Relaxed point defects in Zr2AlC (P63/mmc)

Each is one defect in a periodic cell, named by the atoms that it adds and removes. Nearby atoms may have rearranged, and its site needn't be the most stable one. Unless it was free, the lattice is the bulk crystal's, which may come from another functional.

Sb in place of one C atom (Al18C17SbZr36), relaxed in r2SCAN:
72
Lattice="-9.9555 0 0 4.9778 -8.6218 0 0 0 14.5832" pbc="T T T"
Sb -4.974 -8.62 0.001
C -1.638 -8.62 0
C 1.645 -8.62 0.002
C -6.642 -5.73 0.001
C -3.306 -5.73 0.001
C -8.283 -2.888 0.001
C -4.974 -2.872 0.044
C -1.665 -2.888 0.002
Zr 0.003 -7.648 1.256
Zr -4.974 -4.783 1.274
Zr -1.644 -4.795 1.256
Zr 1.651 -4.795 1.256
Zr -6.629 -1.916 1.274
Zr -3.319 -1.916 1.274
Zr -3.089 -7.531 1.435
Zr 3.096 -7.531 1.436
Zr 0.004 -2.175 1.435
Al -6.668 -3.849 3.64
Al -3.28 -3.849 3.641
Al -4.973 -0.916 3.641
Al -4.972 -6.67 3.671
Al -1.517 -6.624 3.706
Al 1.522 -6.624 3.706
Al 0.002 -3.992 3.706
Al -8.262 -0.971 3.671
Al -1.687 -0.974 3.671
Zr -3.313 -7.661 6.014
Zr 0.003 -7.661 6.05
Zr 3.32 -7.661 6.013
Zr -4.974 -4.792 6.024
Zr -1.655 -4.788 6.05
Zr 1.662 -4.788 6.05
Zr -6.637 -1.912 6.024
Zr -3.312 -1.912 6.025
Zr 0.003 -1.916 6.013
C -4.974 -8.62 7.293
C -1.665 -8.62 7.293
C 1.672 -8.62 7.293
C -6.629 -5.754 7.292
C -3.32 -5.754 7.293
C 0.003 -5.746 7.318
C -8.298 -2.864 7.293
C -4.975 -2.872 7.267
C -1.651 -2.864 7.293
Zr -6.633 -3.83 8.536
Zr -3.316 -3.829 8.536
Zr -4.974 -0.957 8.536
Zr -4.974 -6.702 8.572
Zr -1.659 -6.706 8.561
Zr 1.666 -6.706 8.561
Zr 0.003 -3.826 8.561
Zr -8.291 -0.957 8.573
Zr -1.657 -0.957 8.572
Al 0.004 -7.705 10.946
Al -3.286 -7.645 10.915
Al 3.291 -7.644 10.915
Al -1.693 -4.766 10.946
Al 1.7 -4.766 10.945
Al -4.975 -4.627 10.88
Al -6.494 -1.996 10.88
Al -3.453 -1.994 10.88
Al 0.003 -1.949 10.915
Zr -4.974 -6.443 13.15
Zr -8.067 -1.087 13.15
Zr -1.882 -1.086 13.15
Zr -1.65 -6.701 13.312
Zr 1.658 -6.701 13.312
Zr -6.622 -3.823 13.329
Zr -3.327 -3.822 13.33
Zr 0.004 -3.835 13.312
Zr -4.974 -0.97 13.33
C 0.004 -5.746 14.541
